Relaxed point defects in SbP3Ga4 (P63mc)

Each is one defect in a periodic cell, named by the atoms that it adds and removes. Nearby atoms may have rearranged, and its site needn't be the most stable one. Unless it was free, the lattice is the bulk crystal's, which may come from another functional.

One interstitial P atom (Ga24P19Sb6, charge +2, atomic moments summing to 0.5 μB), loosely relaxed in r2SCAN+rVV10:
49
Lattice="7.8924 0 -6.5123 -3.9462 6.835 -6.5123 3.9462 6.835 6.5123" pbc="T T T"
P 2.036 5.727 -9.782
Ga 4.1 8.997 -7.472
Ga 2.163 5.677 -7.448
Ga 5.79 5.72 -7.448
Sb 7.881 4.524 -6.518
P 3.977 4.559 -6.504
P -1.961 7.927 -6.507
P 5.924 7.889 -6.53
P 1.976 7.984 -6.5
Sb 3.901 11.36 -6.481
P 7.806 11.394 -6.504
P 0.12 6.866 -5.963
Ga 5.873 7.898 -4.164
Ga 6.07 1.077 -4.13
Ga 3.985 4.721 -4.139
Ga -2.069 7.933 -4.115
Ga 2.164 7.955 -4.086
Ga 7.92 11.529 -4.142
Ga 0.039 4.527 -3.863
Ga 7.915 4.59 -3.914
Ga 3.978 11.414 -3.88
Sb 3.971 2.294 -3.295
P 7.913 2.267 -3.288
P -1.975 5.718 -3.297
P 2.041 5.735 -3.282
P 5.916 5.726 -3.266
Sb 0.039 9.148 -3.258
P 4.045 9.09 -3.284
Sb 7.936 9.12 -3.249
Ga 3.999 8.747 -0.985
Ga -0.055 2.117 -0.899
Ga 5.791 5.747 -0.909
Ga 9.928 5.739 -0.906
Ga 2.05 5.801 -0.913
Ga 1.742 12.52 -0.917
Ga 3.892 2.493 -0.736
Ga -0.006 9.106 -0.663
Ga 7.902 9.088 -0.65
P 3.909 4.708 0.015
P 5.913 7.912 0.021
P 9.899 7.9 0.015
P 2.008 7.986 -0.003
Sb 3.907 11.214 0.009
Ga 3.963 4.726 2.381
Ga 2.124 7.91 2.377
Ga 5.815 7.899 2.392
P 2.02 5.725 3.248
P 5.913 5.713 3.252
P 3.974 9.044 3.269

One interstitial P atom (Ga24P19Sb6, charge -2, atomic moments summing to 0.5 μB), loosely relaxed in r2SCAN+rVV10:
49
Lattice="7.8924 0 -6.5123 -3.9462 6.835 -6.5123 3.9462 6.835 6.5123" pbc="T T T"
P 2.038 5.747 -9.689
P 5.875 5.768 -9.696
P 3.95 9.083 -9.7
Ga 5.65 5.828 -7.314
Ga 2.145 5.862 -7.295
Ga 3.953 8.863 -7.312
P 3.908 4.176 -6.61
P 1.619 8.186 -6.615
P 6.268 8.173 -6.612
Sb 0.037 4.591 -6.478
Sb 7.811 4.611 -6.487
Sb 3.92 11.334 -6.491
P 3.874 6.838 -6.027
Ga 3.924 4.714 -4.298
Ga 2.088 7.941 -4.297
Ga 5.789 7.902 -4.307
Ga 6.023 1.092 -4.054
Ga -2.063 7.97 -4.052
Ga 7.918 11.545 -4.055
Ga -0.022 4.587 -3.86
Ga 7.905 4.565 -3.867
Ga 3.981 11.436 -3.868
P 5.875 5.711 -3.303
P 1.992 5.753 -3.298
P 3.975 9.1 -3.305
P 0.009 2.255 -3.22
Sb 3.91 2.345 -3.228
Sb 7.889 9.069 -3.247
Sb 0.076 9.177 -3.216
Ga 5.749 5.693 -0.928
Ga 1.999 5.868 -0.927
Ga 4.076 8.997 -0.928
Ga -0.097 2.164 -0.834
Ga 10.018 5.662 -0.845
Ga 1.901 12.718 -0.848
Ga 3.669 2.49 -0.633
Ga 7.965 8.805 -0.646
Ga 0.305 9.298 -0.598
P 3.82 4.716 -0.006
P 5.909 7.846 -0.014
P 2.172 8.007 0
P 1.84 1.209 0.071
P 9.931 7.811 0.068
P 0.109 11.536 0.066
Ga 3.962 4.727 2.369
Ga 2.123 7.925 2.381
Ga 5.815 7.932 2.36
P 2.031 5.725 3.289
P 5.904 5.759 3.279

One interstitial P atom (Ga24P19Sb6, charge -4, atomic moments summing to 0.5 μB), loosely relaxed in r2SCAN+rVV10:
49
Lattice="7.8924 0 -6.5123 -3.9462 6.835 -6.5123 3.9462 6.835 6.5123" pbc="T T T"
P 2.03 5.753 -9.662
P 5.867 5.798 -9.678
P 3.938 9.08 -9.666
Ga 5.669 5.872 -7.277
Ga 4.035 8.85 -7.261
Ga 2.208 5.912 -7.244
P 6.388 8.237 -6.689
P 3.917 4.115 -6.64
P 1.582 8.238 -6.642
Sb 0.066 4.617 -6.479
Sb 7.805 4.607 -6.484
Sb 3.919 11.314 -6.45
P 3.981 6.877 -5.974
Ga 3.95 4.73 -4.359
Ga 5.808 7.896 -4.406
Ga 2.152 7.954 -4.363
Ga 6.002 1.095 -4.036
Ga -2.084 7.989 -4.037
Ga 7.916 11.552 -4.026
Ga 7.9 4.53 -3.856
Ga -0.028 4.602 -3.841
Ga 3.965 11.425 -3.824
P 5.906 5.695 -3.305
P 2.002 5.766 -3.323
P 4.023 9.108 -3.297
Sb 7.882 9.052 -3.253
Sb 0.111 9.17 -3.26
Sb 3.875 2.362 -3.239
Ga 5.737 5.6 -0.946
Ga 1.998 5.873 -0.947
Ga 4.093 9.007 -0.926
Ga -0.166 2.155 -0.845
Ga 10.007 5.663 -0.827
Ga 1.899 12.737 -0.814
Ga 0.379 9.367 -0.665
Ga 3.598 2.436 -0.628
Ga 7.858 8.761 -0.636
P 3.796 4.679 -0.015
P 5.853 7.753 -0.006
P 2.185 8.019 -0.018
P 1.754 1.219 0.087
P 9.865 7.82 0.074
P 0.112 11.563 0.086
Ga 3.958 4.73 2.364
Ga 2.113 7.91 2.362
Ga 5.79 7.906 2.363
P 2.029 5.718 3.296
P 5.889 5.759 3.308
P 3.936 9.073 3.287

One interstitial Sb atom (Ga24P18Sb7, charge +1), loosely relaxed in r2SCAN+rVV10:
49
Lattice="7.8924 0 -6.5123 -3.9462 6.835 -6.5123 3.9462 6.835 6.5123" pbc="T T T"
P 2.039 5.728 -9.769
P 5.855 5.775 -9.798
Ga 2.224 5.521 -7.435
Ga 5.738 5.778 -7.419
Ga 4.051 9.02 -7.422
P 5.993 7.985 -6.577
P 4.016 4.394 -6.518
Sb 7.794 4.553 -6.5
P 7.837 11.397 -6.549
P 2.961 7.42 -6.173
Sb 0.516 7.573 -5.804
Ga 3.953 4.705 -4.172
Ga 5.88 7.942 -4.21
Ga -2.179 7.974 -4.155
Ga 7.901 11.526 -4.169
Ga 6.051 1.086 -4.089
Ga -0.039 4.595 -3.905
Ga 7.853 4.622 -3.908
Ga 3.943 11.478 -3.891
Ga 2.398 7.85 -3.816
P 5.85 5.771 -3.28
Sb 0.047 9.189 -3.322
Sb 3.946 2.302 -3.243
P 7.865 2.319 -3.244
P 2.017 5.64 -3.179
Sb 7.936 9.122 -3.236
P 4.135 9.192 -3.19
Ga -0.303 2.163 -0.917
Ga 9.897 5.695 -0.882
Ga 5.709 5.784 -0.914
Ga 3.987 8.978 -0.856
Ga 1.734 12.653 -0.9
Ga 1.987 5.785 -0.835
Ga 3.461 2.557 -0.743
Ga 0.076 9.1 -0.653
Ga 7.858 8.969 -0.635
P 1.594 1.185 -0.037
Sb 7.774 4.542 0.023
P 3.842 4.72 0.027
P 5.847 7.931 0.037
P 2.033 7.977 -0.029
Sb 3.876 11.412 0
P 9.772 7.842 0.055
Ga 2.103 7.924 2.345
Ga 3.941 4.795 2.371
Ga 5.788 7.96 2.401
P 3.909 9.104 3.246
P 1.98 5.743 3.258
P 5.879 5.776 3.263

One interstitial Sb atom (Ga24P18Sb7, charge +3), loosely relaxed in r2SCAN+rVV10:
49
Lattice="7.8924 0 -6.5123 -3.9462 6.835 -6.5123 3.9462 6.835 6.5123" pbc="T T T"
Ga 5.809 5.818 -7.467
Ga 2.077 5.798 -7.387
Ga 3.933 9.036 -7.437
P 2.019 7.988 -6.571
P 5.868 7.984 -6.595
Sb 0.036 4.562 -6.503
P 3.965 4.565 -6.53
Sb 6.036 3.397 -5.039
Ga -2.045 7.912 -4.228
Ga 2.106 8.008 -4.206
Ga 5.803 7.955 -4.242
Ga 7.992 11.479 -4.179
Ga 6.027 0.801 -4.067
Ga 3.787 4.815 -4.107
Ga 0.023 4.611 -3.916
Ga 8.222 4.797 -3.876
Ga 4.003 11.377 -3.937
P 0.077 2.314 -3.297
Sb 3.916 2.258 -3.259
P 7.942 2.295 -3.343
P -1.983 5.74 -3.303
P 5.96 5.749 -3.331
P 1.951 5.859 -3.253
P 3.971 9.086 -3.302
Sb 7.929 9.069 -3.297
Sb 0.001 9.163 -3.296
P 6.041 12.372 -3.218
Ga 0.061 2.128 -0.953
Ga 5.86 5.745 -0.939
Ga 10.11 5.703 -0.901
Ga 2.299 5.896 -0.927
Ga 3.934 9.011 -0.939
Ga 1.898 12.58 -0.929
Ga 7.793 9.047 -0.72
Ga -0.005 9.099 -0.702
Ga 3.949 2.281 -0.642
P 1.96 1.097 -0.061
Sb 0.138 4.65 -0.096
P 5.825 7.924 -0.063
P 4.019 4.592 -0.048
Sb 7.967 4.606 -0.03
P 9.886 7.941 -0.005
P 2.018 8.009 -0.016
P 0.081 11.389 -0.02
Ga 4.099 4.72 2.315
Ga 5.785 7.876 2.287
Ga 2.188 8.012 2.335
P 5.998 5.726 3.223
P 2.278 5.86 3.27

One interstitial Sb atom (Ga24P18Sb7, charge -1), loosely relaxed in r2SCAN+rVV10:
49
Lattice="7.8924 0 -6.5123 -3.9462 6.835 -6.5123 3.9462 6.835 6.5123" pbc="T T T"
P 2.052 5.775 -9.774
P 4.07 9.108 -9.776
P 5.943 5.68 -9.713
Ga 5.8 5.62 -7.361
Ga 2.031 5.821 -7.405
Ga 4.16 8.948 -7.424
P 3.874 4.591 -6.526
P 5.962 7.8 -6.506
P 2.24 8.02 -6.534
Sb 3.929 11.335 -6.473
P 7.672 11.142 -6.423
P -3.172 7.293 -6.251
Sb -0.708 7.61 -6.22
Ga 6.184 1.096 -4.227
Ga 4.009 4.743 -4.176
Ga 5.889 7.926 -4.146
Ga 2.174 7.961 -4.148
Ga 7.923 11.562 -4.125
Ga 0.043 4.582 -3.961
Ga 7.986 4.584 -3.89
Ga -1.902 7.916 -3.934
Ga 4.013 11.401 -3.86
P 0.057 2.269 -3.286
Sb 4.107 2.346 -3.292
P 2.054 5.743 -3.3
P 5.966 5.745 -3.258
P 4.043 9.07 -3.225
Sb 7.954 9.136 -3.226
P 2.008 12.575 -3.22
Sb 0.168 9.204 -3.087
Ga -0.218 2.065 -0.976
Ga 2.078 5.722 -0.925
Ga 5.885 5.865 -0.882
Ga 3.963 8.897 -0.86
Ga 1.565 12.28 -0.917
Ga 4.41 2.694 -0.756
Ga 9.931 5.738 -0.847
Ga 7.758 9.149 -0.628
Ga 0.036 8.938 -0.533
Sb 3.879 11.32 -0.056
Sb 0.041 4.436 0.016
P 4.032 4.814 0.017
P 2.049 7.862 0.028
P 9.677 7.963 -0.034
P 5.877 7.982 0.082
Ga 4.032 4.744 2.39
Ga 2.162 7.907 2.394
Ga 5.899 7.948 2.476
P 2.084 5.731 3.287

One interstitial Sb atom (Ga24P18Sb7, charge -3), loosely relaxed in r2SCAN+rVV10:
49
Lattice="7.8924 0 -6.5123 -3.9462 6.835 -6.5123 3.9462 6.835 6.5123" pbc="T T T"
P 4.688 6.385 -9.353
Ga 2.256 5.77 -7.531
Ga 4.004 8.935 -7.484
Ga 5.952 5.783 -7.432
P 2.076 7.936 -6.552
P 6.016 1.116 -6.503
Sb 0.173 4.576 -6.517
P 4.045 4.575 -6.508
P -1.956 7.927 -6.514
P 5.975 7.984 -6.526
Sb 3.99 11.366 -6.535
Ga -1.241 3.852 -4.429
Ga 4.046 4.696 -4.166
Ga 2.24 7.985 -4.176
Ga 5.831 7.977 -4.181
Ga 7.938 11.509 -4.188
Ga 6.141 1.063 -4.109
Ga -2.033 7.973 -4.143
Ga 7.893 4.647 -3.887
Ga 3.869 11.442 -3.915
P 5.846 12.505 -3.351
Sb 3.999 2.284 -3.255
P 7.909 2.421 -3.298
P 5.935 5.797 -3.296
Sb 0.096 9.223 -3.274
P 4.027 9.165 -3.303
Sb -0.346 5.921 -3.214
P 2.272 5.87 -3.247
Sb 7.92 9.116 -3.221
Ga 0.065 2.137 -0.916
Ga 2.2 5.83 -0.902
Ga 5.851 5.77 -0.916
Ga 10.044 5.759 -0.875
Ga 3.989 9.047 -0.944
Ga 1.98 12.562 -0.897
Ga 0.085 9.134 -0.66
Ga 3.988 2.259 -0.634
Ga 7.937 9.107 -0.611
Sb 0.122 4.557 0.035
P 4.009 4.599 -0.002
P 2.084 7.99 0.036
P 5.908 7.961 -0.035
P 0.074 11.451 -0.022
Ga 5.842 7.924 2.329
Ga 3.964 4.78 2.363
Ga 2.117 7.837 2.419
P 5.869 5.772 3.231
P 3.991 8.942 3.235
P 2.006 5.682 3.278

One interstitial Sb atom (Ga24P18Sb7, charge +2, atomic moments summing to 0.5 μB), loosely relaxed in r2SCAN+rVV10:
49
Lattice="7.8924 0 -6.5123 -3.9462 6.835 -6.5123 3.9462 6.835 6.5123" pbc="T T T"
P 5.891 5.757 -9.806
Ga 2.085 5.798 -7.408
Ga 5.812 5.803 -7.446
Ga 3.929 9.011 -7.436
P 2.008 7.973 -6.563
P 5.875 7.978 -6.583
Sb 0.043 4.565 -6.507
P 3.945 4.578 -6.523
Sb 5.997 3.415 -4.993
Ga -2.067 7.929 -4.221
Ga 5.818 7.947 -4.225
Ga 2.095 8 -4.195
Ga 7.982 11.48 -4.176
Ga 6.048 0.792 -4.119
Ga 3.764 4.857 -4.096
Ga 4.001 11.371 -3.98
Ga -0.001 4.622 -3.914
Ga 8.229 4.807 -3.799
P 0.079 2.333 -3.285
Sb 3.928 2.263 -3.261
P 7.907 2.285 -3.338
P 5.921 5.742 -3.33
P 3.975 9.083 -3.314
Sb 7.946 9.068 -3.286
Sb -0.009 9.175 -3.299
P 1.914 5.859 -3.235
P 6.021 12.375 -3.239
Ga 0.036 2.127 -0.933
Ga 5.859 5.749 -0.946
Ga 10.139 5.713 -0.941
Ga 2.27 5.871 -0.91
Ga 3.948 9.01 -0.946
Ga 1.899 12.575 -0.933
Ga 0.004 9.092 -0.702
Ga 7.836 9.054 -0.697
Ga 3.95 2.276 -0.646
P 1.953 1.097 -0.063
Sb 0.13 4.635 -0.057
P 4.023 4.589 -0.058
Sb 7.982 4.594 -0.08
P 5.845 7.931 -0.062
P 9.899 7.891 -0.027
P 2.031 8.005 -0.024
P 0.082 11.376 -0.023
Ga 4.123 4.727 2.297
Ga 5.786 7.892 2.291
Ga 2.211 8.019 2.33
P 6.013 5.73 3.212
P 2.345 5.881 3.242

One interstitial Sb atom (Ga24P18Sb7, charge -2, atomic moments summing to 0.5 μB), relaxed in r2SCAN+rVV10:
49
Lattice="7.8924 0 -6.5123 -3.9462 6.835 -6.5123 3.9462 6.835 6.5123" pbc="T T T"
P 4.873 6.368 -9.368
Ga 2.194 5.769 -7.503
Ga 3.989 8.958 -7.486
Ga 5.816 5.789 -7.302
P 2.077 7.941 -6.556
P 6.003 1.108 -6.524
Sb 0.121 4.597 -6.514
P 3.963 4.553 -6.484
P -1.977 7.932 -6.519
P 5.94 8.005 -6.502
Sb 3.978 11.378 -6.534
Ga -1.187 3.9 -4.35
Ga 2.286 8 -4.189
Ga 5.827 7.997 -4.156
Ga -2.131 8.107 -4.157
Ga 8.014 11.5 -4.195
Ga 6.105 1.057 -4.138
Ga 4.072 4.669 -4.147
Ga 7.884 4.67 -3.959
Ga 3.921 11.469 -3.914
Sb 3.982 2.255 -3.259
P 7.843 2.444 -3.313
P 5.947 5.804 -3.305
Sb 0.093 9.148 -3.285
P 4.038 9.197 -3.283
P 5.922 12.512 -3.344
P 2.377 5.907 -3.22
Sb 7.939 9.113 -3.227
Sb -0.22 5.927 -3.082
Ga 0.047 2.123 -0.941
Ga 2.25 5.849 -0.889
Ga 5.847 5.767 -0.927
Ga 10.023 5.751 -0.899
Ga 3.976 9.05 -0.924
Ga 1.933 12.559 -0.912
Ga 0.066 9.112 -0.671
Ga 3.985 2.245 -0.647
Ga 7.924 9.088 -0.627
Sb 0.104 4.573 -0.072
P 4.022 4.573 -0.009
P 2.07 7.996 0.04
P 5.897 7.956 -0.041
P 0.046 11.437 -0.039
Ga 5.835 7.891 2.318
Ga 3.972 4.726 2.351
Ga 2.119 7.815 2.416
P 2.012 5.651 3.246
P 5.878 5.737 3.224
P 3.99 8.93 3.219

One interstitial Ga atom (Ga25P18Sb6, charge +3), loosely relaxed in r2SCAN+rVV10:
49
Lattice="7.8924 0 -6.5123 -3.9462 6.835 -6.5123 3.9462 6.835 6.5123" pbc="T T T"
Ga 3.938 6.816 -12.05
P 5.924 5.738 -9.752
P 2.002 5.706 -9.74
P 3.96 9.092 -9.746
Ga 5.783 5.749 -7.377
Ga 2.077 5.752 -7.367
Ga 3.948 8.968 -7.377
P 3.935 4.591 -6.487
Sb 7.884 4.571 -6.502
P 2.012 7.934 -6.482
P 5.861 7.928 -6.496
Sb 3.916 11.375 -6.501
Ga 3.95 4.762 -4.127
Ga 2.141 7.909 -4.119
Ga 5.792 7.913 -4.134
Ga 5.971 1.114 -3.99
Ga -1.989 7.98 -4.007
Ga 7.919 11.474 -4.008
Ga 0.025 4.573 -3.916
Ga 7.885 4.57 -3.914
Ga 3.964 11.38 -3.907
P 2.004 5.735 -3.257
P 5.896 5.73 -3.251
P 3.971 9.083 -3.254
Sb 3.879 2.335 -3.21
Sb 7.927 9.04 -3.236
Sb 0.093 9.206 -3.228
Ga -0.03 2.228 -0.978
Ga 9.906 5.705 -0.985
Ga 1.924 12.538 -0.995
Ga 2.073 5.752 -0.906
Ga 5.789 5.758 -0.898
Ga 3.932 8.963 -0.9
Ga 4.064 2.336 -0.618
Ga -0.025 8.992 -0.626
Ga 7.78 9.155 -0.632
P 9.897 7.935 -0.051
P 0.005 11.41 -0.078
P 1.867 1.078 -0.036
P 3.924 4.609 0.001
P 2.008 7.931 -0.015
P 5.857 7.932 -0.008
Sb 3.95 11.362 0.011
Ga 3.965 4.758 2.347
Ga 2.137 7.901 2.335
Ga 5.798 7.92 2.34
P 2.01 5.721 3.201
P 5.92 5.743 3.188
P 3.957 9.088 3.2

One interstitial Ga atom (Ga25P18Sb6, charge +1), relaxed in r2SCAN+rVV10:
49
Lattice="7.8924 0 -6.5123 -3.9462 6.835 -6.5123 3.9462 6.835 6.5123" pbc="T T T"
P 2.137 5.757 -9.75
P 3.986 9.094 -9.765
Ga 2.157 5.727 -7.393
Ga 5.806 5.734 -7.395
Ga 3.974 8.957 -7.402
P 5.964 1.127 -6.504
Sb 0.043 4.563 -6.512
P 3.975 4.551 -6.501
P -2.049 7.907 -6.519
P 2.002 7.925 -6.493
P 5.888 7.92 -6.515
Ga 2.001 10.219 -5.163
Ga -2.104 7.875 -4.157
Ga 5.814 7.899 -4.152
Ga 7.966 11.532 -4.166
Ga 6.102 1.093 -4.139
Ga 3.998 4.653 -4.138
Ga 2.098 7.754 -4.072
Ga 0.024 4.539 -3.906
Ga 7.905 4.567 -3.898
Ga 4.104 11.474 -3.89
Sb 3.977 2.237 -3.259
P -1.961 5.701 -3.254
P 5.9 5.71 -3.264
P 3.959 9.078 -3.28
Sb 7.896 9.122 -3.256
P 2.048 5.604 -3.227
Sb -0.019 9.085 -3.24
Ga -0.008 2.135 -0.897
Ga 2.084 5.763 -0.872
Ga 5.797 5.769 -0.899
Ga 10.094 5.822 -0.914
Ga 3.948 8.986 -0.89
Ga 1.887 12.569 -0.907
Ga 3.876 2.212 -0.67
Ga 7.888 9.084 -0.654
Ga -0.011 9.091 -0.631
Sb 0.016 4.542 0.015
P 3.942 4.56 0.009
Sb 7.991 4.606 -0.049
P 5.877 7.945 -0.014
P 2.01 7.951 -0.025
P 0.037 11.415 -0.023
Ga 2.1 7.946 2.342
Ga 3.866 4.744 2.421
Ga 5.804 7.911 2.35
P 5.92 5.713 3.228
P 3.958 9.065 3.245
P 1.975 5.783 3.257

One interstitial Ga atom (Ga25P18Sb6, charge +2, atomic moments summing to 0.6 μB), loosely relaxed in r2SCAN+rVV10:
49
Lattice="7.8924 0 -6.5123 -3.9462 6.835 -6.5123 3.9462 6.835 6.5123" pbc="T T T"
Ga 3.95 6.839 -12.003
P 2.002 5.712 -9.758
P 5.926 5.725 -9.753
P 3.968 9.101 -9.753
Ga 2.063 5.765 -7.388
Ga 5.782 5.75 -7.379
Ga 3.953 8.969 -7.385
P 3.919 4.601 -6.515
Sb 7.881 4.564 -6.5
P 2.016 7.946 -6.51
P 5.871 7.935 -6.504
Ga 3.958 4.745 -4.153
Ga 2.145 7.907 -4.147
Ga 5.796 7.908 -4.14
Ga 5.973 1.128 -4.024
Ga -1.987 7.971 -4.033
Ga 7.918 11.458 -4.023
Ga 0.031 4.573 -3.909
Ga 7.897 4.577 -3.904
Ga 3.956 11.385 -3.905
P 2.02 5.733 -3.265
P 5.894 5.725 -3.259
P 3.97 9.081 -3.255
Sb 3.886 2.337 -3.236
Sb 7.917 9.042 -3.234
Sb 0.099 9.18 -3.237
Ga -0.021 2.205 -0.955
Ga 1.891 12.549 -0.955
Ga 2.073 5.744 -0.906
Ga 9.912 5.719 -0.944
Ga 5.777 5.764 -0.898
Ga 3.927 8.96 -0.892
Ga 4.028 2.322 -0.644
Ga -0.01 9.006 -0.644
Ga 7.788 9.151 -0.642
P 1.932 1.114 -0.033
Sb 7.852 4.543 0.01
P 3.93 4.605 -0.003
P 2.007 7.92 -0.01
P 5.857 7.938 0.001
P 9.87 7.957 -0.032
P -0.011 11.389 -0.027
Sb 3.941 11.368 0.01
Ga 2.128 7.898 2.346
Ga 3.966 4.742 2.351
Ga 5.795 7.913 2.356
P 2.022 5.72 3.225
P 5.908 5.734 3.216
P 3.952 9.085 3.215

P in place of one Ga atom (Ga23P19Sb6, charge +2), relaxed in r2SCAN+rVV10:
48
Lattice="7.8924 0 -6.5123 -3.9462 6.835 -6.5123 3.9462 6.835 6.5123" pbc="T T T"
P 5.891 5.703 -9.771
P 2.016 5.728 -9.734
P 3.985 9.069 -9.739
Ga 2.098 5.715 -7.354
Ga 5.792 5.736 -7.407
Ga 3.971 8.982 -7.354
P 3.959 4.569 -6.511
P -2.045 7.933 -6.509
P 5.896 7.923 -6.542
P 7.876 11.423 -6.52
P 1.986 7.946 -6.402
Ga 4.028 4.726 -4.158
Ga -2.097 7.859 -4.157
Ga 5.834 7.854 -4.189
Ga 6.06 1.088 -4.14
P 2.104 7.919 -4.128
Ga 7.895 11.535 -4.143
Ga -0.024 4.573 -3.959
Ga 7.947 4.554 -3.914
Ga 3.934 11.444 -3.922
P 0.023 2.267 -3.257
P 5.948 5.708 -3.26
P 2.057 5.823 -3.32
P 3.892 8.989 -3.323
Sb 0.025 9.129 -3.265
Sb 3.958 2.308 -3.222
Sb 7.87 9.121 -3.242
Ga -0.025 2.131 -0.888
Ga 2.063 5.79 -0.886
Ga 5.793 5.76 -0.896
Ga 9.98 5.762 -0.885
Ga 3.907 8.927 -0.877
Ga 1.821 12.594 -0.895
Ga 3.874 2.285 -0.609
Ga 0.009 9.105 -0.609
Ga 7.876 9.088 -0.639
Sb -0.004 4.539 -0.01
P 3.93 4.609 -0.043
Sb 7.885 4.563 0.003
P 1.987 7.944 0.013
P 5.869 7.942 -0.015
P 9.889 7.943 0
Sb 3.916 11.368 -0.044
Ga 3.997 4.758 2.312
Ga 2.103 7.912 2.394
Ga 5.812 7.934 2.358
P 2.046 5.701 3.26
P 5.896 5.746 3.251

P in place of one Ga atom (Ga23P19Sb6, charge +1, atomic moments summing to 0.5 μB), relaxed in r2SCAN+rVV10:
48
Lattice="7.8924 0 -6.5123 -3.9462 6.835 -6.5123 3.9462 6.835 6.5123" pbc="T T T"
P 5.891 5.703 -9.767
P 4.02 9.083 -9.757
P 2.047 5.754 -9.748
Ga 5.778 5.748 -7.397
Ga 2.082 5.754 -7.374
Ga 3.942 8.981 -7.378
Sb 7.872 4.541 -6.508
P 3.933 4.59 -6.509
P 5.874 7.937 -6.529
P 1.95 7.98 -6.502
P 7.874 11.415 -6.527
Ga -2.05 7.865 -4.168
P 2.202 7.872 -4.159
Ga 5.8 7.903 -4.158
Ga 6.096 1.1 -4.142
Ga 3.961 4.721 -4.144
Ga 7.904 11.533 -4.146
Ga -0.028 4.531 -3.908
Ga 7.911 4.564 -3.905
Ga 3.973 11.465 -3.897
Sb 3.963 2.294 -3.255
P 1.984 5.729 -3.261
P 5.898 5.725 -3.263
Sb 0.108 9.071 -3.287
P 3.94 9.113 -3.264
Sb 7.889 9.111 -3.248
Ga -0.032 2.128 -0.888
Ga 2.055 5.769 -0.875
Ga 5.783 5.765 -0.895
Ga 9.97 5.757 -0.891
Ga 3.929 8.971 -0.868
Ga 1.828 12.587 -0.891
Ga 3.871 2.297 -0.658
Ga 0.008 9.089 -0.627
Ga 7.869 9.102 -0.641
P 1.904 1.104 -0.013
P 3.925 4.605 -0.03
Sb 7.877 4.563 0.011
P 2.002 7.943 0.004
P 5.868 7.947 -0.008
P 9.883 7.943 -0.001
Sb 3.924 11.389 0.003
Ga 4.009 4.708 2.331
Ga 2.097 7.876 2.381
Ga 5.808 7.925 2.361
P 2.043 5.674 3.251
P 5.904 5.741 3.252
P 3.947 9.058 3.256

Sb in place of one Ga atom (Ga23P18Sb7, charge +1, atomic moments summing to 0.5 μB), relaxed in r2SCAN+rVV10:
48
Lattice="7.8924 0 -6.5123 -3.9462 6.835 -6.5123 3.9462 6.835 6.5123" pbc="T T T"
P 5.885 5.72 -9.767
P 2.059 5.753 -9.793
P 4.014 9.094 -9.791
Ga 2.059 5.728 -7.438
Ga 5.762 5.758 -7.398
Ga 3.95 8.996 -7.435
P 1.923 7.985 -6.757
Sb 7.837 4.531 -6.495
Sb -0.031 4.582 -6.471
P 3.91 4.602 -6.516
P 5.847 7.94 -6.508
P 7.87 11.419 -6.525
Ga 3.967 4.684 -4.15
Ga -2.074 7.876 -4.192
Sb 2.265 7.852 -4.184
Ga 7.913 11.532 -4.155
Ga 6.109 1.094 -4.148
Ga 5.872 7.918 -4.138
Ga -0.062 4.491 -3.88
Ga 7.901 4.574 -3.903
Ga 3.992 11.505 -3.916
Sb 3.98 2.269 -3.294
P 5.881 5.73 -3.257
P 1.97 5.501 -3.151
Sb -0.019 9.135 -3.231
Sb 7.951 9.122 -3.239
P 4.184 9.258 -3.138
Ga -0.049 2.119 -0.89
Ga 5.771 5.764 -0.891
Ga 9.961 5.76 -0.89
Ga 1.823 12.585 -0.893
Ga 2.05 5.733 -0.8
Ga 3.955 9.002 -0.798
Ga 3.833 2.317 -0.714
Ga -0.021 9.09 -0.6
Ga 7.866 9.108 -0.636
P 1.898 1.107 -0.031
P 3.933 4.591 0.004
Sb 7.866 4.559 0.003
P 2 7.944 -0.008
P 5.877 7.939 0.009
P 9.871 7.941 0.001
Ga 3.987 4.727 2.362
Ga 2.112 7.876 2.367
Ga 5.816 7.915 2.366
P 2.025 5.698 3.253
P 5.907 5.738 3.258
P 3.948 9.028 3.255

Ga in place of one P atom (Ga25P17Sb6, charge -2), relaxed in r2SCAN+rVV10:
48
Lattice="7.8924 0 -6.5123 -3.9462 6.835 -6.5123 3.9462 6.835 6.5123" pbc="T T T"
P 2.029 5.704 -9.815
P 5.898 5.743 -9.786
P 4.007 9.09 -9.816
Ga 2.073 5.791 -7.435
Ga 5.746 5.785 -7.402
Ga 3.915 8.928 -7.442
Sb 7.844 4.55 -6.521
P 3.907 4.572 -6.546
Ga 1.984 7.95 -6.504
P 5.886 7.971 -6.512
Sb 3.95 11.363 -6.542
Ga 3.942 4.714 -4.174
Ga -2.047 7.937 -4.189
Ga 7.913 11.545 -4.168
Ga 6.065 1.089 -4.128
Ga 2.165 7.892 -4.147
Ga 5.798 7.926 -4.14
Ga 0.038 4.593 -3.899
Ga 7.909 4.566 -3.917
Ga 3.979 11.384 -3.933
P 5.891 5.723 -3.264
Sb 7.913 9.122 -3.252
Sb 3.961 2.314 -3.243
P 2.037 5.716 -3.194
Sb 0.056 9.098 -3.23
P 3.976 9.089 -3.194
Ga -0.051 2.121 -0.891
Ga 5.771 5.735 -0.878
Ga 9.964 5.774 -0.876
Ga 1.851 12.585 -0.886
Ga 2.067 5.752 -0.848
Ga 3.923 8.955 -0.843
Ga 3.927 2.259 -0.606
Ga -0.026 9.102 -0.637
Ga 7.874 9.102 -0.638
P 1.879 1.117 -0.042
P 3.902 4.6 0.005
P 1.984 7.936 0.007
P 5.868 7.927 0
P 9.871 7.952 -0.001
P -0.011 11.422 -0.021
Sb 3.947 11.362 0.009
Ga 3.976 4.687 2.374
Ga 2.114 7.909 2.368
Ga 5.838 7.917 2.367
P 5.915 5.72 3.245
P 3.967 9.082 3.245
P 2.032 5.721 3.255
